Relaxed point defects in Ra3ZnTe4 (Pnma)

Each is one defect in a periodic cell, named by the atoms that it adds and removes. Nearby atoms may have rearranged, and its site needn't be the most stable one. Unless it was free, the lattice is the bulk crystal's, which may come from another functional.

One Zn vacancy (Ra24Te32Zn7), relaxed in r2SCAN+rVV10:
63
Lattice="-9.7408 0 -10.5608 0 0 21.1216 19.4815 12.1835 10.5608" pbc="T T T"
Zn -2.943 3.017 -5.136
Ra -5.134 0.532 -3.105
Te -2.818 3.025 -2.432
Ra -0.077 5.373 -1.83
Te 3.029 5.698 0.094
Te -6.696 0.723 0.282
Ra -3.882 3.095 0.827
Te -0.383 3.041 1.123
Ra 9.896 11.713 2.057
Te 7.698 9.177 2.887
Ra 5.062 6.683 3.126
Te 4.465 2.995 4.118
Ra 0.884 3.121 4.467
Te -1.783 0.71 4.998
Te 7.925 5.379 5.057
Zn -2.872 3.084 5.429
Te 1.843 6.776 5.537
Te 11.51 11.42 5.585
Ra 8.847 8.946 6.11
Te 5.303 9.071 6.328
Ra -4.846 0.446 7.103
Ra 4.694 5.507 7.336
Te 2.055 3.012 7.709
Te -2.732 3.032 8.122
Ra -0.238 0.537 8.507
Ra -0.149 5.544 8.474
Te 10.022 9.213 9.525
Ra 13.592 9.061 9.775
Te -6.791 0.96 9.993
Te 6.692 6.767 10.297
Te 16.364 11.468 10.326
Zn 1.907 3.06 10.428
Te 3.023 5.443 10.772
Zn 7.672 9.18 10.766
Ra -4.113 3.182 11.235
Te -0.427 3.03 11.742
Ra 9.972 6.646 12.647
Ra 9.942 11.64 12.679
Te 12.524 9.2 13.016
Te 7.67 9.126 13.441
Ra 5.046 6.668 13.733
Ra 14.828 11.65 13.671
Te 4.488 3.059 14.777
Ra 0.952 3.007 15.163
Te 7.901 5.484 15.618
Te -1.775 0.672 15.65
Zn 12.668 9.162 15.681
Te 1.897 6.64 16.072
Te 11.557 11.506 16.132
Ra 8.835 9.113 16.648
Te 5.264 9.152 16.927
Ra 4.783 5.576 17.959
Te 2.333 2.816 18.534
Ra -0.324 0.529 19.041
Te 10.11 9.194 20.048
Ra 13.631 9.055 20.237
Te 6.793 6.733 20.911
Te 16.207 11.529 20.954
Zn 7.777 9.141 21.323
Ra 9.917 6.63 23.201
Te 12.529 9.244 23.512
Ra 14.906 11.584 24.471
Zn 12.652 9.101 26.235
